Relaxed crystal structures

Zr2MnIr5B2 (P4/mbm), relaxed in r2SCAN:
{"group": "P4/mbm", "cell": {"a": 9.243, "c": 3.234}, "sites": [["Zr", "4g", 0.1774, 0.6774, 0], ["Ir", "2c", 0, 0.5, 0.5], ["Ir", "8j", 0.071, 0.2174, 0.5], ["Mn", "2a", 0, 0, 0], ["B", "4g", 0.3774, 0.8774, 0]]}

Y2FeIr5B2 (P4/mbm), relaxed in r2SCAN:
{"group": "P4/mbm", "cell": {"a": 9.556, "c": 3.127}, "sites": [["Y", "4g", 0.1773, 0.6773, 0], ["Ir", "2c", 0, 0.5, 0.5], ["Ir", "8j", 0.0678, 0.2188, 0.5], ["Fe", "2a", 0, 0, 0], ["B", "4g", 0.378, 0.878, 0]]}

Zr2Co5GeB2 (P4/mbm), relaxed in r2SCAN:
{"group": "P4/mbm", "cell": {"a": 8.702, "c": 3.042}, "sites": [["Zr", "4g", 0.1764, 0.6764, 0], ["Co", "2c", 0, 0.5, 0.5], ["Co", "8j", 0.068, 0.2209, 0.5], ["Ge", "2a", 0, 0, 0], ["B", "4g", 0.3812, 0.8812, 0]]}

Th2FeIr5B2 (P4/mbm), relaxed in r2SCAN:
{"group": "P4/mbm", "cell": {"a": 9.505, "c": 3.438}, "sites": [["Th", "4g", 0.1791, 0.6791, 0], ["Ir", "2c", 0, 0.5, 0.5], ["Ir", "8j", 0.0687, 0.2207, 0.5], ["Fe", "2a", 0, 0, 0], ["B", "4g", 0.3812, 0.8812, 0]]}

Y2MnIr5B2 (P4/mbm), relaxed in r2SCAN:
{"group": "P4/mbm", "cell": {"a": 9.593, "c": 3.139}, "sites": [["Y", "4g", 0.1773, 0.6773, 0], ["Ir", "2c", 0, 0.5, 0.5], ["Ir", "8j", 0.0686, 0.2214, 0.5], ["Mn", "2a", 0, 0, 0], ["B", "4g", 0.3779, 0.8779, 0]]}

Y2MnRh5B2 (P4/mbm), relaxed in r2SCAN:
{"group": "P4/mbm", "cell": {"a": 9.529, "c": 3.155}, "sites": [["Y", "4g", 0.1764, 0.6764, 0], ["Rh", "2c", 0, 0.5, 0.5], ["Rh", "8j", 0.0697, 0.2224, 0.5], ["Mn", "2a", 0, 0, 0], ["B", "4g", 0.3775, 0.8775, 0]]}

Sm2FeRh5B2 (P4/mbm), relaxed in r2SCAN:
{"group": "P4/mbm", "cell": {"a": 9.559, "c": 3.174}, "sites": [["Sm", "4g", 0.1765, 0.6765, 0], ["Rh", "2c", 0, 0.5, 0.5], ["Rh", "8j", 0.0688, 0.2202, 0.5], ["Fe", "2a", 0, 0, 0], ["B", "4g", 0.3788, 0.8788, 0]]}

Lu2FeIr5B2 (P4/mbm), relaxed in r2SCAN:
{"group": "P4/mbm", "cell": {"a": 9.457, "c": 3.105}, "sites": [["Lu", "4g", 0.1769, 0.6769, 0], ["Ir", "2c", 0, 0.5, 0.5], ["Ir", "8j", 0.0682, 0.2174, 0.5], ["Fe", "2a", 0, 0, 0], ["B", "4g", 0.3769, 0.8769, 0]]}
